Relaxed surfaces of In2Zn3Te6 (C2)

Miller indices refer to the conventional cell with roughly a = 6.2 Å, b = 18.2 Å, c = 6.1 Å, beta = 90.1°. A slab's termination, or an adsorbate's site, needn't be the most stable one. Unless it was free, the lattice is the bulk crystal's, which may come from another functional.

A (021) slab (4 In, 12 Te and 6 Zn atoms), relaxed in r2SCAN+rVV10 with the first 10 atoms held:
22
Lattice="6.1294 0 0 -3.0445 11.083 0 0 0 23.8355" pbc="T T F"
Te 4.424 3.859 10.002
Zn -0.02 1.873 10.32
Te 1.598 10.775 10.808
Zn 3.055 8.572 11.087
Te 1.734 6.344 11.562
Te 1.665 2.354 12.273
Zn 3.034 0.202 12.884
Te -1.618 9.174 13.224
In -0.02 6.908 13.656
Te 4.354 4.76 13.952
Te 1.593 5.712 7.085
Te 1.226 1.485 7.941
Zn 2.615 3.694 8.21
Te -1.881 8.105 8.745
In -0.52 10.462 9.07
In 0.009 5.984 9.298
In 0.045 2.625 14.606
Zn 2.521 9.41 14.891
Te 4.322 0.532 15.144
Zn 2.568 5.07 15.789
Te 1.404 7.411 16.037
Te 1.476 3.09 16.882

A (101) slab (10 In, 30 Te and 15 Zn atoms), relaxed in r2SCAN+rVV10:
55
Lattice="8.677 0 0 0 18.4779 0 0 0 23.4324" pbc="T T F"
Te 4.17 16.62 6.55
Te 4.317 4.493 7.227
Te 8.658 4.59 7.199
Te 4.52 10.784 7.222
Te 8.429 10.712 7.254
Te 0.048 16.96 7.255
Zn 2.229 15.565 7.792
In 6.318 15.646 7.803
In 2.161 9.687 7.858
Zn 2.079 3.373 8.03
Zn 6.557 3.363 8.009
Te 6.58 7.745 9.264
Zn 8.622 6.072 9.392
Te 2.148 13.598 9.448
In 4.36 6.094 9.531
Zn 4.374 11.986 9.474
Zn 8.612 11.964 9.471
Te 6.248 1.345 9.567
Te 2.432 1.359 9.579
In 0.007 0.027 9.673
Te 6.495 13.637 9.67
Te 2.048 7.633 9.784
Te 4.401 16.892 11.427
Te 8.655 4.448 11.57
Zn 2.161 2.901 11.716
Zn 6.499 2.873 11.716
In 6.499 9.146 11.716
Te 0.176 10.651 11.722
Te 4.146 10.651 11.71
In 2.161 15.222 11.716
Zn 6.499 15.311 11.716
Te 4.344 4.448 11.862
Te 8.598 16.892 12.005
Te 2.274 7.633 13.649
In 4.315 0.027 13.759
Te 6.504 13.637 13.762
Te 6.751 1.345 13.866
Te 1.89 1.359 13.853
In 8.639 6.094 13.901
Zn 4.377 6.072 14.041
Zn 4.387 11.964 13.961
Zn 8.625 11.986 13.958
Te 2.174 13.598 13.984
Te 6.419 7.745 14.169
Zn 2.243 3.373 15.403
Zn 6.442 3.363 15.423
In 2.161 9.687 15.574
Zn 2.093 15.565 15.64
In 6.681 15.646 15.629
Te 0.005 4.493 16.205
Te 4.341 4.59 16.233
Te 4.57 10.712 16.179
Te 8.479 10.784 16.21
Te 4.274 16.96 16.178
Te 0.152 16.62 16.882

A (130) slab (6 In, 18 Te and 9 Zn atoms), relaxed in r2SCAN+rVV10 with the first 11 atoms held:
33
Lattice="6.1216 0 0 -0.0304 13.0342 0 0 0 25.4246" pbc="T T F"
Te 4.724 1.939 11.515
Te 4.465 6.308 11.612
In 6.071 8.609 11.584
Zn 6.081 4.179 11.669
Te 4.632 10.996 11.677
Te 1.368 12.851 13.541
In 3.02 2.126 13.712
Zn 3 10.793 13.734
Te 1.316 4.322 13.91
Zn 3.01 6.325 13.857
Te 1.556 8.57 13.885
Te 4.4 1.905 7.128
Te 4.652 10.749 7.061
Te 4.474 6.653 7.172
In 5.534 4.297 7.812
Zn 5.732 12.854 7.94
Te 1.337 8.525 9.18
Zn 3.037 6.533 9.302
In 3.06 10.759 9.258
Zn 3.068 1.986 9.418
Te 1.597 4.243 9.569
Te 1.425 13.001 9.752
Te 4.721 6.204 15.879
Te 4.497 10.657 15.945
Zn 6.025 8.478 15.983
In -0.005 13.002 15.964
Te 4.654 2.333 16.053
In 2.595 6.221 17.606
Zn 2.537 10.705 17.606
Zn 2.678 2.08 17.678
Te 1.244 8.58 18.295
Te 1.427 12.895 18.398
Te 1.486 4.059 18.747

A (041) slab (6 In, 18 Te and 9 Zn atoms), relaxed in r2SCAN+rVV10 with the first 11 atoms held:
33
Lattice="6.1294 0 0 -3.0243 15.3379 0 0 0 24.745" pbc="T T F"
Te 1.755 7.599 10.857
Zn 3.075 9.859 11.15
Te 1.618 12.029 11.62
Zn 3.085 14.248 11.886
Te 4.424 0.889 12.246
In -0.01 3.098 12.354
Te 4.375 5.311 12.584
In 0 7.435 13.02
Te -1.598 9.715 13.366
Zn 0.01 11.819 13.748
Te -1.359 14.052 13.888
Te 1.662 12.564 7.075
Te 4.427 1.648 7.711
Te 4.614 5.761 7.865
Zn 2.544 14.727 8.047
Zn -0.34 3.621 8.654
Te -1.815 10.2 8.83
In -0.412 7.822 9.129
In 0.049 12.311 9.237
Te -1.558 14.604 9.727
Zn 3.107 1.387 9.962
Te 1.7 3.625 10.228
Te 1.782 2.673 14.54
Zn 3.063 4.99 14.888
Te 1.612 7.172 15.291
In 2.7 13.626 15.624
Zn 3.106 9.45 15.685
Te 1.249 11.334 16.035
In -0.373 2.592 16.231
Zn -0.537 7.064 16.807
Te 4.627 0.3 17.119
Te 4.394 4.778 17.188
Te -1.554 9.133 17.729

A (111) slab (6 In, 18 Te and 9 Zn atoms), relaxed in r2SCAN+rVV10 with the first 11 atoms held:
33
Lattice="8.677 0 0 -2.172 9.4886 0 0 0 25.9836" pbc="T T F"
Te 2.187 2.683 11.38
Te 6.512 2.634 11.589
Zn 0.011 4.167 11.838
Zn 4.35 4.189 11.843
Te 6.433 8.514 12.627
Te 2.266 8.413 13.06
Zn 6.522 0.528 13.207
In 2.183 0.559 13.214
Te 0.244 5.116 14.273
Te 4.122 5.113 14.288
In 6.522 6.494 14.603
Te 2.186 3.513 7.122
Te 6.525 3.62 7.122
Zn 0.075 4.526 8.163
Zn 4.298 4.511 8.175
Te 4.273 0.036 8.398
Zn 2.078 1.519 8.859
In 6.641 1.475 8.926
Te -2.042 9.344 8.856
Te -0.229 6.139 10.139
Te 4.597 6.148 10.136
In 2.18 7.513 10.323
Te 6.481 1.755 15.568
Te 2.132 1.646 15.835
Zn -0.04 3.267 16.069
Zn 4.327 3.256 16.113
In 4.405 8.875 16.945
Zn -0.073 8.862 17.037
Te 6.606 7.247 17.443
In 2.188 5.25 18.237
Te 2.095 8.112 18.299
Te -0.297 4.276 18.443
Te 4.507 3.983 18.583

A (10-1) slab (10 In, 30 Te and 15 Zn atoms), relaxed in r2SCAN+rVV10:
55
Lattice="8.6484 0 0 0 18.4779 0 0 0 23.4778" pbc="T T F"
Te 6.439 7.61 6.769
Te 1.937 1.663 7.219
Te 2.141 7.697 7.168
Te 2.226 14.029 7.218
Te 6.645 1.444 7.261
Te 6.363 14.019 7.268
Zn 4.438 6.519 7.787
Zn 8.475 6.572 7.762
In 4.211 0.45 7.936
Zn 4.263 12.692 8.038
In 8.64 12.688 8.026
Te 8.624 16.972 9.316
Zn 2.09 2.944 9.429
In 6.516 2.982 9.523
Te 4.558 10.585 9.455
Zn 2.097 15.48 9.524
Zn 6.496 15.486 9.529
Te 4.212 4.642 9.58
Te 0.086 4.706 9.573
In 2.163 9.068 9.575
Te 8.368 10.53 9.667
Te 4.289 16.868 9.808
Te 6.467 7.701 11.483
Te 2.334 1.462 11.61
Zn 4.319 6.159 11.739
Zn 8.643 6.22 11.739
In 4.319 12.204 11.739
Zn 8.643 12.18 11.739
Te 2.053 13.877 11.725
In 8.643 18.383 11.739
Te 6.584 13.877 11.753
Te 6.303 1.462 11.868
Te 2.17 7.701 11.995
Te 4.348 16.868 13.67
Te 0.27 10.53 13.811
Te 4.425 4.642 13.897
Te 8.551 4.706 13.905
In 6.474 9.068 13.903
Zn 2.141 15.486 13.949
Zn 6.547 2.944 14.049
In 2.121 2.982 13.955
Te 4.079 10.585 14.023
Zn 6.54 15.48 13.954
Te 0.014 16.972 14.162
Zn 4.375 12.692 15.44
In 4.427 0.45 15.542
In 8.646 12.688 15.452
Zn 4.199 6.519 15.691
Zn 0.162 6.572 15.715
Te 1.992 1.444 16.217
Te 2.274 14.019 16.21
Te 6.701 1.663 16.259
Te 6.496 7.697 16.31
Te 6.412 14.029 16.26
Te 2.198 7.61 16.709

A (11-1) slab (6 In, 18 Te and 9 Zn atoms), relaxed in r2SCAN+rVV10 with the first 11 atoms held:
33
Lattice="8.6484 0 0 2.1649 9.4902 0 0 0 26.0019" pbc="T T F"
In 6.478 7.469 11.394
Te 8.862 8.964 11.657
Te 4.094 8.925 11.823
Zn 4.313 4.175 12.849
Zn 8.637 4.153 12.843
Te 2.144 5.646 12.957
Te 6.483 5.541 13.406
Zn 2.148 0.511 14.217
In 6.472 0.543 14.224
Te 8.742 2.147 14.608
Te 4.203 2.151 14.594
Te 2.293 0.463 7.396
Te 6.239 0.623 7.495
Te 2.115 5.961 7.846
In 2.047 8.772 7.776
Te 6.468 6.7 8.643
Zn 8.56 5.233 9.017
Zn 4.339 5.289 9.002
Zn 6.437 1.435 9.914
In 2.184 1.476 9.938
Te 4.414 3.118 10.407
Te 8.536 3.07 10.414
In 2.138 6.433 15.652
Te 4.563 7.906 15.816
Te 8.394 7.905 16.032
Zn 4.447 3.265 17.12
Zn 8.544 3.266 17.14
Te 6.497 4.741 17.32
Te 2.174 4.541 17.653
In 2.153 0.134 17.926
Zn 6.524 0.139 17.905
Te 4.43 1.255 18.949
Te 8.56 1.247 19.001

A (031) slab (10 In, 30 Te and 15 Zn atoms), relaxed in r2SCAN+rVV10 with the first 11 atoms held:
55
Lattice="6.1294 0 0 0.0606 26.0517 0 0 0 23.3151" pbc="T T F"
Te 1.35 21.774 11.512
Te 1.685 4.56 11.565
Te 1.755 8.611 11.649
Zn 3.075 10.889 11.62
In 3.095 19.551 11.597
In 3.105 23.938 11.642
Te 1.447 0.193 11.662
Zn 3.055 2.329 11.743
Zn 3.085 15.339 11.727
Te 1.618 13.104 11.777
Te 1.4 17.349 11.803
Te 1.594 21.574 6.712
Te 1.28 0.038 7.13
Te 1.375 4.607 7.092
Te 1.558 8.775 7.078
Te 1.63 13.076 7.158
Te 1.379 17.499 7.21
In 2.733 23.726 7.743
In 2.622 2.354 7.918
Zn 2.762 6.739 7.917
Zn 2.537 15.309 7.873
Zn 2.751 19.562 7.857
Te 4.318 10.93 9.292
In 0.033 13.023 9.34
In 0.039 8.797 9.354
Te 4.791 19.789 9.412
Te 4.894 23.751 9.45
Zn 6.075 0.022 9.487
Zn 0.137 4.61 9.469
Zn 0.058 17.519 9.475
Te 4.753 2.294 9.628
Te 4.571 15.396 9.553
Te 4.537 6.516 9.727
Te 4.444 6.553 13.583
Te 4.611 11.02 13.794
Te 4.812 15.475 13.77
Te 4.877 19.434 13.821
Zn 6.148 21.787 13.839
In 0.068 4.29 13.914
In 0.082 8.645 13.885
Zn 6.116 13.186 13.864
Te 4.721 24.005 13.911
Te 4.348 2.182 14.005
Zn 0.011 0.304 14.051
Zn 2.645 10.906 15.449
Zn 2.576 24.089 15.43
Zn 2.695 6.49 15.474
In 2.718 15.291 15.49
In 2.705 19.581 15.493
Te 1.42 0.133 16.142
Te 1.359 21.875 16.136
Te 1.509 4.417 16.229
Te 1.323 13.018 16.19
Te 1.548 8.756 16.281
Te 1.601 17.427 16.743
